Relaxed structures: amorphous SiO2/HfO2 with an oxide layer of 50% Cs and 50% Zr

Each slab has the added oxide between SiO2 below and HfO2 above. Learned potentials melted, quenched and relaxed it. DFT then relaxed only its middle, for up to 12 steps.

A slab (Cs4Hf24O106Si24Zr4), relaxed in r2SCAN:
162
Lattice="10.5 0 0 0 10.5 0 0 0 30" pbc="T T F"
O 7.549 8.555 5.292
O 10.416 8.448 5.429
O 9.002 6.321 5.473
O 5.518 10.246 5.636
O 6.22 2.295 5.824
Si 8.935 7.883 5.833
O 3.552 1.296 5.934
O 8.865 1.651 6.017
O 2.268 9.375 6.045
O 2.024 6.709 6.086
O 0.997 1.225 6.162
O 0.493 4.634 6.232
Si 5.123 1.172 6.314
O 8.237 4.099 6.283
Si 1.264 8.144 6.333
Si 6.49 9.203 6.371
Si 7.66 2.62 6.536
Si 9.44 5.14 6.502
Si 2.34 0.419 6.568
Si 10.136 1.412 6.987
Si 1.809 5.321 6.952
O 5.609 8.139 7.227
O 3.163 4.462 7.255
O 8.773 8.165 7.442
O 7.305 10.165 7.419
O 9.89 0.076 7.865
O 0.75 8.021 7.882
O 5.156 1.197 7.952
O 10.246 2.674 8.016
O 9.471 5.821 7.979
O 7.465 2.416 8.14
Si 8.641 9.618 8.144
O 2.434 0.303 8.178
O 1.423 5.681 8.505
Si 4.047 4.688 8.647
O 5.323 3.706 8.652
O 4.529 6.225 8.658
Si 0.167 6.698 8.678
Si 5.025 7.752 8.703
Si 6.013 2.256 8.849
O 3.753 8.69 9.119
Si 2.791 9.933 9.539
Si 10.319 2.93 9.645
O 8.42 9.216 9.724
O 6.091 7.973 9.868
O 1.389 2.713 10.077
O 3.328 4.437 10.09
O 9.777 4.401 10.195
O 10.405 6.901 10.25
O 3.951 0.276 10.35
O 6.046 1.857 10.395
O 9.393 1.887 10.449
O 1.579 9.61 10.445
Si 7.489 8.195 10.593
O 7.993 6.633 10.765
Si 9.407 5.799 10.943
Si 2.57 3.33 10.988
Si 4.801 1.22 11.245
O 3.764 2.42 11.667
Si 8.904 2.153 12.005
O 7.208 8.878 12.053
Cs 5.81 4.928 12.203
O 7.983 3.373 12.287
O 1.87 3.955 12.316
O 8.269 0.703 12.436
O 5.538 0.495 12.501
O 9.589 5.763 12.531
Cs 0.15 9.227 12.569
O 10.368 2.219 12.834
Si 6.999 10.314 12.855
Si 0.98 3.199 13.45
Si 9.557 5.474 14.123
O 0.326 4.437 14.336
O 7.011 10.119 14.448
O 1.809 2.556 14.673
O 8.296 4.799 14.848
O 10.034 6.846 14.819
Cs 3.784 0.578 15.903
Cs 4.292 6.93 16.169
Zr 0.924 3.535 16.331
O 9.646 2.812 16.434
O 9.225 9.166 16.392
Zr 7.61 10.264 16.379
Hf 7.809 3.624 16.485
Zr 10.401 7.617 16.631
O 6.89 1.827 16.794
O 6.624 5.134 17.019
O 1.051 5.479 16.978
O 1.48 8.628 16.966
O 6.333 9.004 17.03
O 2.208 2.526 17.447
O 7.914 0.05 18.616
O 8.054 3.615 18.574
O 10.461 7.207 18.735
O 2.687 0.043 18.787
O 0.147 0.099 18.849
O 7.831 7.132 18.789
O 5.4 0.176 18.899
O 5.456 3.513 18.871
O 0.355 3.63 18.902
O 2.553 7.132 18.9
O 5.31 7.065 18.859
Hf 6.68 1.804 19.023
Hf 6.67 5.398 18.989
Hf 1.269 5.534 19.028
Zr 1.426 1.706 19.093
Hf 6.611 8.808 19.063
Hf 1.5 8.917 19.094
O 2.915 5.022 20.082
Hf 9.261 0.086 20.311
Hf 9.326 3.595 20.297
Hf 3.996 7.071 20.349
Hf 4.043 0.095 20.356
O 8.149 1.869 20.438
O 2.947 1.975 20.401
Hf 4.236 3.563 20.43
Hf 9.171 7.144 20.367
O 8.154 5.295 20.492
O 2.907 8.861 20.625
O 8.097 8.903 20.57
O 5.475 1.822 20.841
O 0.142 1.851 20.812
O 5.392 5.356 20.816
O 0.161 5.471 20.763
O 0.154 8.828 20.769
O 5.386 8.823 20.773
O 4.263 0.104 22.474
O 9.513 0.103 22.465
O 4.258 3.608 22.476
O 9.51 3.611 22.466
O 4.259 7.105 22.475
O 9.51 7.104 22.465
O 1.54 0.1 22.665
O 6.787 0.102 22.666
O 1.538 3.599 22.668
O 6.784 3.604 22.671
O 1.538 7.099 22.67
O 6.787 7.102 22.671
Hf 0.428 1.849 22.95
Hf 5.675 1.852 22.959
Hf 0.424 5.35 22.953
Hf 5.672 5.353 22.961
Hf 0.427 8.848 22.95
Hf 5.676 8.853 22.959
Hf 3.01 0.099 24.057
Hf 8.264 0.101 24.051
Hf 3.008 3.598 24.06
Hf 8.262 3.603 24.053
Hf 3.01 7.098 24.06
Hf 8.263 7.101 24.054
O 4.306 1.852 24.431
O 9.557 1.855 24.42
O 4.303 5.353 24.434
O 9.556 5.355 24.427
O 4.305 8.851 24.431
O 9.558 8.851 24.422
O 1.863 1.847 24.481
O 7.118 1.852 24.481
O 1.862 5.347 24.483
O 7.116 5.352 24.484
O 1.863 8.851 24.481
O 7.117 8.854 24.482

A slab (Cs4Hf24O106Si24Zr4), relaxed in r2SCAN:
162
Lattice="10.5 0 0 0 10.5 0 0 0 30" pbc="T T F"
O 5.884 4.93 5.284
O 6.747 2.186 5.371
O 7.482 9.965 5.437
O 4.007 6.961 5.569
O 6.456 7.503 5.582
O 4.28 2.982 5.733
O 2.08 8.963 5.777
O 2.395 1.121 5.853
Si 5.82 3.424 5.94
O 1.711 3.65 5.937
O 1.597 6.34 5.906
Si 5.43 6.338 6.012
Si 7.099 0.85 6.237
Si 7.484 8.54 6.248
Si 2.645 7.499 6.258
O 8.898 7.745 6.295
Si 2.865 2.581 6.373
O 9.919 5.189 6.356
Si 1.023 4.974 6.548
Si 1.762 10.338 6.607
O 0.201 0.15 6.937
O 5.765 0.5 7.137
Si 9.241 6.435 7.185
O 8.332 1.097 7.257
O 6.34 3.605 7.481
O 5.428 6.012 7.627
O 7.07 8.876 7.796
O 7.943 5.783 7.877
O 2.886 7.628 7.863
O 3.097 2.569 7.973
Si 9.657 0.679 8.067
O 1.308 4.886 8.15
O 2.472 10.2 8.051
Si 6.574 5.019 8.264
O 10.321 6.966 8.307
Si 6.027 9.979 8.387
Si 3.154 8.936 8.785
O 10.076 2.051 8.861
O 4.735 9.194 8.915
Si 0.406 5.739 9.223
O 9.499 9.997 9.193
O 6.626 0.314 9.627
Si 3.141 2.443 9.568
O 9.56 5.06 9.823
O 6.786 4.914 9.854
O 3.626 0.977 10.139
O 1.68 2.673 10.188
O 2.552 8.59 10.214
O 4.067 3.544 10.33
Si 0.16 2.23 10.378
Si 8.154 5.667 10.503
O 1.403 6.033 10.451
O 8.019 7.206 10.623
Si 9.623 9.968 10.822
O 10.486 0.82 11.148
Si 6.829 0.505 11.237
O 10.142 3.232 11.506
O 0.217 8.913 11.481
Cs 5.368 7.242 11.568
Si 1.838 8.777 11.638
O 8.165 10.046 11.55
Si 3.853 0.636 11.724
O 7.08 1.98 11.742
O 5.35 10.48 11.887
Si 4.018 3.642 11.977
O 8.219 4.944 12.019
Si 1.67 5.855 12.034
O 2.839 4.766 12.328
O 2.697 10.055 12.271
O 3.628 2.079 12.489
O 2.099 7.392 12.497
Si 9.62 4.309 12.575
O 5.362 4.093 12.664
O 0.318 5.403 12.818
Zr 7.053 3.154 13.526
O 9.102 3.575 13.891
Cs 0.617 1.37 14.164
O 7.166 1.38 14.469
O 6.5 3.98 15.224
Cs 7.632 7.147 15.595
O 9.402 0.499 16.404
Zr 7.485 1.134 16.368
O 1.697 1.005 16.983
O 5.325 1.206 17.013
O 3.753 3.621 17.078
Zr 5.765 4.144 17.114
O 5.713 5.989 17.226
O 7.041 9.754 17.159
Hf 3.481 1.76 17.486
Cs 2.866 6.693 17.544
O 7.623 2.813 17.564
Hf 0.072 0.359 17.987
O 3.731 9.7 18.151
Hf 5.667 10.098 18.461
O 0.717 9.142 18.961
O 9.137 1.147 19.215
O 5.847 3.778 19.215
O 3.691 1.493 19.429
O 1.138 1.172 19.609
Hf 7.724 2.71 19.608
O 6.364 1.077 19.692
O 0.861 4.79 19.731
O 6.023 8.418 19.677
Hf 2.59 10.165 19.774
O 7.989 4.734 20.202
O 2.704 8.183 20.392
O 4.124 6.02 20.768
O 9.4 6.966 20.833
Hf 5.804 4.776 20.924
Hf 0.554 8.208 20.922
Hf 10.28 1.101 21.048
Hf 2.427 4.655 21.025
Hf 9.865 4.853 21.042
Zr 7.77 8.368 20.998
O 9.389 9.613 20.997
Hf 4.959 1.594 21.092
O 9.29 2.85 21.084
O 4.176 10.133 21.096
O 4.074 3.438 21.184
Hf 4.629 8.052 21.151
O 6.555 2.902 21.589
O 6.51 6.705 21.61
O 1.311 10.054 21.599
O 1.331 3.123 21.689
O 1.315 6.342 21.677
O 6.689 9.807 21.72
O 0.011 1.256 23.23
O 5.263 1.254 23.232
O 0.007 4.744 23.24
O 5.258 4.743 23.234
O 0.01 8.242 23.23
O 5.261 8.244 23.227
O 2.536 1.246 23.421
O 7.786 1.25 23.428
O 2.532 4.742 23.434
O 7.783 4.747 23.437
O 2.532 8.24 23.418
O 7.783 8.248 23.425
Hf 1.416 2.994 23.72
Hf 6.668 2.997 23.722
Hf 1.415 6.491 23.719
Hf 6.668 6.496 23.716
Hf 1.42 9.994 23.707
Hf 6.67 9.998 23.715
Hf 4.002 1.243 24.811
Hf 9.255 1.247 24.815
Hf 4.003 4.741 24.817
Hf 9.252 4.746 24.823
Hf 4 8.241 24.806
Hf 9.252 8.247 24.812
O 0.044 2.993 25.194
O 2.852 2.989 25.246
O 5.292 2.995 25.191
O 0.042 6.498 25.191
O 2.853 6.496 25.243
O 5.291 6.495 25.183
O 8.102 6.502 25.245
O 0.043 9.998 25.174
O 2.853 9.991 25.232
O 5.291 9.995 25.179
O 8.104 9.997 25.243
O 8.104 2.996 25.25

A slab (Cs4Hf24O106Si24Zr4), relaxed in r2SCAN:
162
Lattice="10.5 0 0 0 10.5 0 0 0 30" pbc="T T F"
O 0.84 8.941 5.318
O 9.098 7.178 5.561
O 5.346 7.885 5.637
O 3.725 9.862 5.582
O 8.989 4.465 5.823
O 6.382 10.398 5.772
O 1.665 0.791 5.885
O 8.192 1.866 5.978
O 2.261 3.598 6.05
O 4.191 5.452 6.014
O 6.791 5.821 6.038
Si 2.143 9.735 6.023
Si 9.937 8.491 6.097
Si 5.168 9.394 6.205
O 8.937 9.77 6.187
Si 8.383 5.905 6.307
Si 5.375 6.476 6.436
Si 7.77 0.373 6.486
Si 1.586 2.216 6.647
Si 9.028 3.075 6.675
Si 2.922 4.879 6.841
O 0.037 2.566 6.853
O 1.899 6.135 7.08
O 2.336 8.826 7.384
O 10.449 7.977 7.552
O 5.347 9.317 7.834
O 8.534 5.994 7.933
Si 1.474 7.513 7.86
O 2.355 1.893 8.034
O 5.153 6.781 8.033
O 7.542 0.557 8.082
O 8.458 3.424 8.173
O 3.437 4.273 8.272
Si 5.214 8.133 8.948
Si 8.52 4.809 9.043
Si 2.932 2.97 9.087
O 1.198 7.538 9.416
Si 8.631 0.307 9.521
O 3.691 8.044 9.601
O 9.878 1.402 9.68
O 1.521 3.244 9.942
O 9.954 5.05 9.908
O 9.65 9.458 9.87
O 4.041 2.294 9.993
O 7.307 4.851 10.107
O 6.238 8.012 10.161
Si 0.294 8.453 10.481
Si 0.641 2.014 10.612
O 7.459 0.265 10.652
Si 2.849 7.605 10.949
O 1.926 0.997 10.979
O 4.673 0.078 11.077
Si 0.377 5.799 11.088
O 2.04 6.143 11.122
Si 3.545 1.279 11.184
O 10.085 7.246 11.303
O 1.696 8.781 11.341
Si 6.211 0.058 11.71
Si 6.997 4.794 11.718
Si 5.805 7.691 11.726
O 10.341 2.479 11.929
O 5.771 3.792 12.025
O 4.181 7.52 11.964
O 6.567 6.329 12.176
O 6.335 9.076 12.434
O 8.296 4.21 12.469
O 0.263 4.971 12.462
O 3.814 2.068 12.564
O 6.297 1.272 12.772
Si 9.804 3.714 12.869
Si 5.311 2.584 13.043
O 9.969 3.363 14.397
O 5.223 3.055 14.533
Cs 0.717 7.199 14.95
Cs 4.514 6.815 15.326
O 2.729 9.154 15.724
Cs 2.386 3.432 15.789
Cs 7.945 10.18 15.777
O 7.647 2.409 16.036
O 8.048 5.359 15.954
Zr 9.152 3.743 16.266
Zr 5.8 2.81 16.532
O 0.205 4.753 16.947
O 1.108 1.119 17.019
O 4.614 1.204 16.954
O 5.197 4.594 17.018
O 9.51 8.051 16.993
O 6.344 8.029 17.076
Zr 2.76 10.424 17.055
Hf 7.938 6.858 17.219
O 9.316 2.988 18.363
O 6.561 2.789 18.614
O 1.518 9.638 18.634
O 4.068 9.839 18.674
O 6.724 6.286 18.836
O 9.235 6.332 18.762
O 1.286 6.518 18.811
O 4.15 6.526 18.751
O 9.456 10.068 18.769
Zr 0.138 1.272 18.87
O 4.116 2.939 18.918
O 1.366 3.061 18.892
Hf 10.439 8.197 18.908
O 6.599 10.033 18.909
Hf 0.137 4.724 19.028
Hf 5.401 8.184 19.027
Hf 5.171 4.743 19.078
Hf 5.205 1.125 19.167
Hf 7.886 2.934 20.225
Hf 2.665 6.513 20.309
Hf 8.027 10.038 20.303
O 9.056 1.336 20.437
Hf 2.692 2.966 20.368
Hf 7.975 6.352 20.424
O 9.028 8.188 20.4
Hf 2.644 9.821 20.365
O 9.083 4.575 20.479
O 1.249 1.101 20.637
O 3.764 1.087 20.562
O 3.755 4.766 20.555
O 3.842 8.207 20.574
O 6.508 4.627 20.734
O 6.528 8.098 20.725
O 6.512 1.271 20.782
O 1.279 4.754 20.789
O 1.236 8.225 20.78
O 2.397 2.933 22.442
O 7.646 2.944 22.434
O 2.399 6.439 22.441
O 7.649 6.43 22.433
O 2.396 9.935 22.442
O 7.644 9.932 22.433
O 5.12 2.937 22.628
O 10.372 2.937 22.628
O 5.122 6.436 22.626
O 10.375 6.438 22.633
O 5.118 9.937 22.629
O 10.369 9.937 22.628
Hf 0.989 1.187 22.924
Hf 6.235 1.187 22.917
Hf 0.992 4.687 22.924
Hf 6.243 4.686 22.919
Hf 0.991 8.188 22.926
Hf 6.238 8.187 22.916
Hf 3.657 2.935 24.024
Hf 8.904 2.936 24.018
Hf 3.659 6.435 24.022
Hf 8.904 6.434 24.02
Hf 3.654 9.935 24.025
Hf 8.902 9.935 24.017
O 2.363 1.185 24.396
O 4.805 1.186 24.449
O 7.612 1.188 24.382
O 10.052 1.186 24.446
O 2.368 4.688 24.394
O 4.81 4.685 24.447
O 7.615 4.688 24.395
O 10.057 4.684 24.448
O 2.365 8.188 24.397
O 4.808 8.185 24.445
O 7.613 8.184 24.386
O 10.054 8.188 24.449

A slab (Cs4Hf24O106Si24Zr4), relaxed in r2SCAN:
162
Lattice="10.5 0 0 0 10.5 0 0 0 30" pbc="T T F"
O 9.739 0.756 5.244
O 1.187 9.284 5.373
O 9.006 8.667 5.572
O 8.738 3.546 5.67
O 8.251 6.157 5.655
Si 10.173 9.781 5.83
O 2.245 6.961 6.03
O 3.973 8.956 5.973
O 6.047 0.08 6.089
Si 9.345 2.083 6.154
O 5.645 2.652 6.18
O 3.972 4.904 6.18
O 6.487 8.022 6.242
Si 2.411 8.58 6.245
Si 8.047 7.609 6.369
Si 8.325 4.835 6.592
Si 5.438 9.182 6.648
O 3.032 2.526 6.698
O 0.265 2.458 6.82
Si 4.377 3.445 6.812
Si 6.451 1.424 6.892
O 8.058 1.578 7.015
Si 2.793 5.747 6.959
O 1.712 4.614 7.431
O 6.914 4.845 7.439
Si 1.647 2.975 7.453
O 10.213 9.863 7.451
O 9.506 5.06 7.705
O 2.159 9.079 7.781
O 8.411 7.379 7.978
O 3.34 6.514 8.271
O 5.422 9.258 8.291
O 5.941 1.275 8.425
O 4.755 3.789 8.372
O 0.404 7.352 8.374
Si 0.667 8.96 8.395
Si 9.608 6.411 8.603
Si 6.05 4.673 8.82
O 1.731 2.239 8.882
Si 5.713 10.434 9.34
O 5.532 6.009 9.533
O 7.212 4.021 9.78
Si 3.932 6.177 9.755
O 9.814 3.227 9.896
O 0.342 9.345 9.958
O 3.236 4.787 10.134
O 9.287 5.833 10.074
Si 0.771 2.571 10.188
O 7.023 9.973 10.178
O 4.516 0.154 10.406
Si 8.684 4.309 10.409
O 0.736 1.185 10.923
O 3.763 7.075 11.088
O 4.164 2.56 11.229
O 1.521 3.462 11.316
Si 3.112 3.758 11.344
Si 0.07 10.299 11.281
O 9.017 0.201 11.582
Si 7.413 10.392 11.702
Si 4.655 1.089 11.751
O 8.568 4.287 11.995
O 6.285 1.052 12.088
O 0.843 9.776 12.597
O 3.354 4.49 12.746
Si 3.759 7.203 12.726
Cs 9.939 7.172 12.654
O 3.659 0.66 12.94
O 7.195 6.467 12.882
O 7.368 9.293 12.858
O 6.098 4.139 12.983
O 4.492 8.617 13.075
Si 7.562 4.917 13.188
O 2.286 7.498 13.286
Si 4.705 4.57 13.672
Zr 2.604 9.563 13.67
O 4.661 6.243 13.772
Zr 6.415 8.04 14.042
Cs 0.432 3.095 14.45
O 8.337 4.596 14.522
O 4.451 3.616 14.9
O 7.771 7.421 15.35
O 5.76 9.172 15.629
O 2.245 9.449 15.569
Cs 7.47 2.179 15.735
Cs 0.861 6.727 16.1
O 2.224 1.564 16.382
Zr 3.752 2.698 16.538
O 2.558 4.362 16.946
O 4.931 1.126 17.038
O 6.04 4.997 17.039
Zr 7.434 6.507 17.022
O 10.442 0.283 17.08
O 9.029 5.353 17.312
Hf 1.906 10.332 17.399
Hf 5.646 9.789 17.467
O 7.468 0.074 18.157
O 5.982 7.774 18.234
O 8.546 7.984 18.176
O 3.772 9.239 18.257
Hf 9.356 9.877 18.425
O 0.767 8.949 18.531
O 4.126 3.156 18.598
O 7.538 3.158 18.678
O 0.497 3.619 18.793
Hf 2.412 4.583 18.849
Hf 5.764 4.467 18.896
O 1.516 6.294 18.935
Hf 9.152 4.609 19.114
O 2.208 1.023 19.321
O 7.245 5.691 19.443
O 4.186 5.768 19.366
Hf 4.258 7.797 19.67
O 9.455 0.879 19.805
O 5.648 0.72 19.992
Hf 7.459 1.703 20.017
Hf 7.71 7.545 20.013
Hf 4.053 1.804 20.141
Hf 0.571 2.105 20.107
Hf 0.64 7.631 20.057
O 9.546 6.249 20.166
O 9.329 8.781 20.511
O 5.798 3.195 20.595
O 2.382 3.294 20.593
O 2.478 8.369 20.594
O 5.92 8.425 20.622
O 9.292 3.215 20.657
O 0.605 2.076 22.214
O 4.13 2.076 22.216
O 7.618 2.074 22.219
O 0.62 7.326 22.212
O 4.14 7.328 22.209
O 7.63 7.325 22.214
O 0.622 4.601 22.412
O 4.128 4.603 22.413
O 7.624 4.604 22.418
O 0.621 9.854 22.405
O 4.125 9.855 22.403
O 7.624 9.855 22.412
Hf 2.373 3.495 22.696
Hf 5.875 3.49 22.705
Hf 9.37 3.489 22.702
Hf 2.374 8.745 22.689
Hf 5.876 8.741 22.693
Hf 9.372 8.74 22.695
Hf 0.617 0.827 23.797
Hf 4.122 0.826 23.797
Hf 7.62 0.827 23.804
Hf 0.626 6.079 23.798
Hf 4.131 6.081 23.797
Hf 7.628 6.081 23.804
O 2.364 2.126 24.164
O 5.87 2.123 24.182
O 9.363 2.124 24.18
O 2.377 4.939 24.221
O 5.875 4.935 24.229
O 9.379 4.933 24.226
O 2.381 7.379 24.161
O 5.881 7.377 24.172
O 9.376 7.376 24.175
O 2.371 10.186 24.215
O 5.867 10.181 24.22
O 9.373 10.181 24.222

A slab (Cs4Hf24O106Si24Zr4), relaxed in r2SCAN:
162
Lattice="10.5 0 0 0 10.5 0 0 0 30" pbc="T T F"
O 8.508 2.124 5.405
O 8 7.351 5.416
O 0.157 7.94 5.372
O 2.84 7.321 5.455
O 0.565 1.267 5.559
O 5.884 2.443 5.644
O 5.411 6.386 5.62
O 2.162 9.77 5.569
O 3.276 1.653 5.776
O 7.429 4.682 5.773
O 9.048 9.944 5.771
Si 9.534 1 6.038
Si 1.643 8.293 5.952
Si 9.2 8.319 6.022
Si 7.337 3.072 6.078
Si 6.974 6.236 6.091
Si 1.981 0.748 6.185
Si 3.934 6.487 6.314
O 3.195 5.057 6.539
Si 4.66 1.943 6.594
O 4.979 0.571 7.41
O 1.437 8.235 7.549
O 9.583 1.3 7.641
O 9.196 7.953 7.625
O 7.467 2.858 7.686
O 4.41 3.12 7.683
O 7.012 6.582 7.693
O 1.915 0.639 7.83
Si 3.121 4.091 7.827
O 4.149 7.168 7.756
O 1.792 3.168 7.959
O 7.395 0.229 8.256
Si 8.22 1.629 8.444
Si 5.835 0.018 8.663
Si 8.152 7.243 8.653
Si 1.863 1.843 8.922
O 5.472 8.993 8.964
Si 4.231 8.01 9.128
Si 1.528 8.29 9.127
O 3.219 4.79 9.28
O 2.965 8.985 9.437
O 8.708 6.028 9.608
O 1.634 6.763 9.64
O 7.731 8.37 9.738
O 3.174 1.784 9.878
O 8.455 2.086 9.946
O 0.34 9.029 9.934
O 5.771 0.893 10.008
O 0.638 1.746 9.981
Si 2.876 5.943 10.336
O 4.2 6.935 10.361
Si 8.58 5.718 11.209
Si 7.66 8.479 11.348
Si 3.581 2.227 11.415
Si 8.334 2.607 11.454
O 8.031 4.21 11.519
Si 0.132 9.133 11.545
Si 6.006 0.644 11.582
Si 0.667 1.607 11.6
O 4.3 3.566 11.688
O 2.248 5.662 11.812
O 6.506 9.563 11.819
O 10.052 5.809 11.862
O 7.593 6.902 11.852
O 9.061 9.065 11.9
O 0.662 0.054 12.078
O 4.506 0.958 12.149
O 7.158 1.685 12.134
O 2.068 2.164 12.193
O 9.797 2.323 12.157
O 0.986 7.982 12.295
Si 0.931 6.351 12.522
O 0.978 6.052 14.081
Cs 3.381 9.731 14.366
Cs 3.642 3.419 14.459
Cs 5.62 6.562 15.408
Cs 9.613 2.377 15.866
Hf 1.005 6.475 16.037
O 2.828 5.598 16.23
O 9.4 6.913 16.204
O 1.958 0.842 16.372
O 5.01 1.027 16.424
O 1.588 8.341 16.441
O 6.674 9.131 16.465
O 9.709 9.971 16.583
Zr 8.479 8.514 17.059
O 0.298 4.97 17.167
Hf 1.007 10.002 17.379
Zr 3.553 1.504 17.593
O 4.627 3.559 17.71
O 7.247 6.556 17.74
O 3.643 9.867 17.905
Hf 5.862 10.201 17.943
O 7.351 1.358 18.021
O 2.077 2.986 18.006
Hf 3.011 4.833 18.056
Zr 9.187 5.723 18.111
O 8.297 3.796 18.546
O 4.372 6.223 18.641
O 0.026 1.241 18.67
O 1.834 6.621 18.663
O 9.56 7.764 18.659
Hf 6.197 2.859 18.845
Zr 3.382 8.112 18.997
O 5.375 8.458 19.016
O 4.961 1.295 19.142
O 7.807 9.632 19.053
O 1.587 9.338 19.299
Hf 8.718 1.023 19.55
Hf 6.212 6.503 19.464
Hf 1.062 2.897 19.757
O 10.349 4.766 19.97
O 8.267 6.106 20.042
O 2.411 4.453 20.113
O 6.28 4.527 20.074
Hf 1.36 6.142 20.531
Hf 8.596 8.272 20.465
O 2.144 1.424 20.562
O 7.3 2.228 20.571
Hf 8.373 4.122 20.602
O 9.717 10.122 20.768
O 9.859 2.408 20.921
O 2.905 7.509 20.944
Hf 1.157 10.209 20.957
O 10.342 7.448 21.129
O 6.734 7.68 21.052
O 1.347 3.651 22.677
O 4.844 3.658 22.674
O 8.346 3.652 22.672
O 1.348 8.9 22.676
O 4.845 8.907 22.672
O 8.342 8.903 22.673
O 1.345 1.122 22.868
O 4.844 1.13 22.866
O 8.346 1.125 22.868
O 1.345 6.372 22.87
O 4.845 6.38 22.873
O 8.345 6.375 22.863
Hf 3.094 2.243 23.158
Hf 6.596 2.244 23.155
Hf 10.096 2.239 23.158
Hf 3.094 7.492 23.16
Hf 6.596 7.494 23.156
Hf 10.096 7.489 23.155
Hf 1.344 4.903 24.261
Hf 4.844 4.906 24.261
Hf 8.345 4.905 24.255
Hf 1.345 10.153 24.26
Hf 4.844 10.157 24.256
Hf 8.344 10.154 24.258
O 3.096 3.611 24.632
O 6.595 3.611 24.629
O 10.095 3.609 24.629
O 3.096 8.861 24.633
O 6.595 8.861 24.631
O 10.093 8.859 24.627
O 3.094 0.802 24.684
O 6.594 0.804 24.681
O 10.095 0.801 24.687
O 3.093 6.052 24.688
O 6.598 6.054 24.683
O 10.092 6.052 24.684

A slab (Cs4Hf24O106Si24Zr4), relaxed in r2SCAN:
162
Lattice="10.5 0 0 0 10.5 0 0 0 30" pbc="T T F"
O 2.934 7.616 5.246
O 2.021 5.082 5.399
O 2.283 10.496 5.614
O 10.009 3.853 5.764
O 4.697 5.555 5.804
Si 3.159 6.142 5.929
O 1.854 2.555 6.019
O 7.084 4.106 6.02
Si 2.674 8.983 6.127
Si 1.091 3.98 6.197
O 6.705 0.15 6.378
Si 2.622 1.268 6.597
O 4.266 1.364 6.585
Si 8.585 3.684 6.611
O 9.384 10.019 6.574
Si 6.032 5.204 6.694
O 4.204 9.258 6.705
O 6.965 6.523 6.947
Si 5.177 0.056 6.984
O 8.49 2.088 6.955
O 1.292 8.655 6.959
Si 8.154 0.487 7.105
O 9.471 7.399 7.177
Si 10.236 8.835 7.37
O 2.877 6.383 7.517
O 1.141 4.42 7.764
O 8.774 4.814 7.791
Si 8.352 6.4 7.81
O 2.164 1.002 8.157
O 5.543 4.683 8.167
O 5.476 10.496 8.547
Si 2.068 5.465 8.58
O 8.065 0.122 8.683
O 10.206 9.215 8.951
Si 4.699 5.442 9.392
O 0.954 6.313 9.357
O 8.134 6.678 9.374
O 3.205 4.727 9.478
O 4.307 7.042 9.491
Si 2.698 0.416 9.604
O 6.313 2.548 9.665
O 2.883 9.299 9.675
Si 5.621 1.069 9.803
Si 9.008 9.936 9.821
O 4.007 1.242 10.095
Si 3.524 8.046 10.541
O 1.626 0.883 10.709
O 5.485 5.183 10.745
O 8.211 8.853 10.714
Si 8.428 7.262 10.834
O 9.588 0.5 10.917
O 9.096 3.419 10.852
Si 0.888 6.402 10.956
O 6.443 0.685 11.139
O 2.252 7.215 11.317
Zr 7.365 2.53 11.442
O 9.976 7.081 11.367
O 0.841 4.885 11.618
O 4.536 8.541 11.643
Si 0.439 0.828 11.775
O 7.47 6.539 11.909
Si 10.144 3.791 12.015
Si 6.172 5.546 12.171
O 0.361 2.328 12.441
Cs 3.552 2.93 12.409
O 6.574 4.021 12.587
O 0.763 10.281 12.966
O 5.2 6.315 13.2
O 6.35 9.797 13.285
O 7.932 1.543 13.39
O 9.406 4.213 13.354
Zr 4.997 8.442 13.631
O 2.955 8.91 13.855
Si 6.776 0.616 14.13
Si 1.817 9.993 14.238
Cs 2.211 6.021 14.361
O 5.451 1.5 14.473
Cs 9.176 7.504 14.536
O 2.474 0.935 14.652
Zr 9.335 2.714 14.846
O 6.441 7.835 15.216
O 0.947 9.475 15.495
O 7.338 10.423 15.533
O 0.095 4.058 15.689
O 4.839 9.6 15.67
Hf 4.049 0.997 15.871
O 7.796 2.91 15.912
Cs 5.733 4.965 15.948
Si 6.375 9.178 16.127
O 9.853 1.421 16.383
O 4.22 2.655 16.885
O 2.557 5.321 17.084
Hf 0.036 10.206 17.18
O 9.352 8.7 17.268
Zr 0.683 4.639 17.461
O 6.618 9.123 17.696
O 3.714 0.284 17.816
Hf 8.173 2.294 17.82
O 7.358 4.114 18.106
O 10.142 6.057 18.47
O 6.461 1.565 18.584
O 9.706 3.428 18.7
O 1.918 7.288 18.693
O 9.187 0.393 18.786
Hf 4.577 1.985 18.756
O 1.299 10.14 18.757
O 1.764 3.702 18.872
O 4.447 7.149 18.922
Hf 3.112 8.981 18.934
Hf 8.22 8.986 18.925
Hf 3.262 5.467 18.956
Hf 8.356 5.262 19.288
O 7.442 7.069 19.298
O 4.632 4.001 19.52
O 4.726 9.53 19.985
O 9.968 8.668 20.173
Hf 0.683 7.047 20.274
Hf 0.449 3.442 20.423
Hf 5.733 7.687 20.43
Hf 0.145 0.199 20.533
O 2.088 5.416 20.619
O 1.574 1.756 20.706
O 7.122 9.375 20.689
O 4.287 1.659 20.774
O 2.375 8.53 20.763
O 9.543 1.901 20.941
O 7.281 4.648 20.889
O 9.823 5.292 20.876
Hf 5.463 3.903 21.475
O 4.675 5.932 21.535
Hf 5.52 0.166 21.587
O 6.496 2.161 21.873
O 7.03 7.09 22.012
O 5.001 8.564 22.231
O 1.474 10.373 22.23
O 1.109 3.728 22.355
O 1.328 6.988 22.369
O 9.485 10.348 22.353
Hf 2.685 1.736 22.491
Hf 8.291 1.594 22.644
O 3.734 3.555 22.644
Hf 8.324 5.416 22.609
O 9.371 7.207 22.607
Hf 2.628 5.349 22.669
Hf 2.916 8.773 22.678
O 8.98 3.512 22.848
O 3.912 0.197 22.916
O 6.984 0.009 23.012
Hf 7.987 8.716 23.014
O 6.415 4.929 23.389
Hf 5.542 6.793 23.468
O 3.546 6.94 23.73
Hf 0.292 10.446 23.942
Hf 0.116 3.561 24.049
Hf 0.231 7.099 24.068
O 1.504 1.778 24.154
O 9.5 1.596 24.336
O 1.585 8.824 24.308
O 1.497 5.204 24.377
O 9.521 5.387 24.389
O 6.817 7.92 24.419
O 9.558 8.857 24.493
